Relaxed crystal structures

Ba5Pt3 (C2/m), relaxed in r2SCAN:
{"group": "C2/m", "cell": {"a": 7.557, "b": 17.846, "c": 8.592, "beta": 103.14}, "sites": [["Ba", "4i", 0.2406, 0, 0.4692], ["Ba", "8j", 0.1945, 0.3051, 0.7028], ["Ba", "8j", 0.2398, 0.1088, 0.8811], ["Pt", "4g", 0, 0.2491, 0], ["Pt", "4h", 0, 0.1528, 0.5], ["Pt", "4i", 0.4548, 0, 0.205]]}

Ba2Pt3 (Cmce), relaxed in r2SCAN:
{"group": "Cmce", "cell": {"a": 5.543, "b": 10.63, "c": 8.565}, "sites": [["Ba", "8f", 0, 0.1558, 0.409], ["Pt", "4a", 0, 0, 0], ["Pt", "8e", 0.25, 0.413, 0.25]]}

Ba3Pt (Cmmm), relaxed in r2SCAN:
{"group": "Cmmm", "cell": {"a": 6.438, "b": 14.155, "c": 4.556}, "sites": [["Ba", "2a", 0, 0, 0], ["Ba", "4j", 0, 0.3524, 0.5], ["Pt", "2b", 0.5, 0, 0]]}

Ba4Pt (P2/m), relaxed in r2SCAN:
{"group": "P2/m", "cell": {"a": 7.575, "b": 4.709, "c": 7.638, "beta": 94.86}, "sites": [["Ba", "2m", 0.2579, 0, 0.7085], ["Ba", "2n", 0.2177, 0.5, 0.1877], ["Pt", "1a", 0, 0, 0]]}

Ba6Pt (Pnma), relaxed in r2SCAN:
{"group": "Pnma", "cell": {"a": 15.067, "b": 13.821, "c": 7.908}, "sites": [["Ba", "4c", 0.0009, 0.25, 0.2312], ["Ba", "4c", 0.2498, 0.25, 0.6054], ["Ba", "8d", 0.0094, 0.0895, 0.7492], ["Ba", "8d", 0.242, 0.09, 0.0869], ["Pt", "4c", 0.125, 0.25, 0.9185]]}

Ba3Pt (R-3), relaxed in r2SCAN:
{"group": "R-3", "cell": {"a": 7.974, "c": 22.758}, "sites": [["Ba", "18f", 0.001, 0.3509, 0.4236], ["Pt", "6c", 0, 0, 0.1662]]}
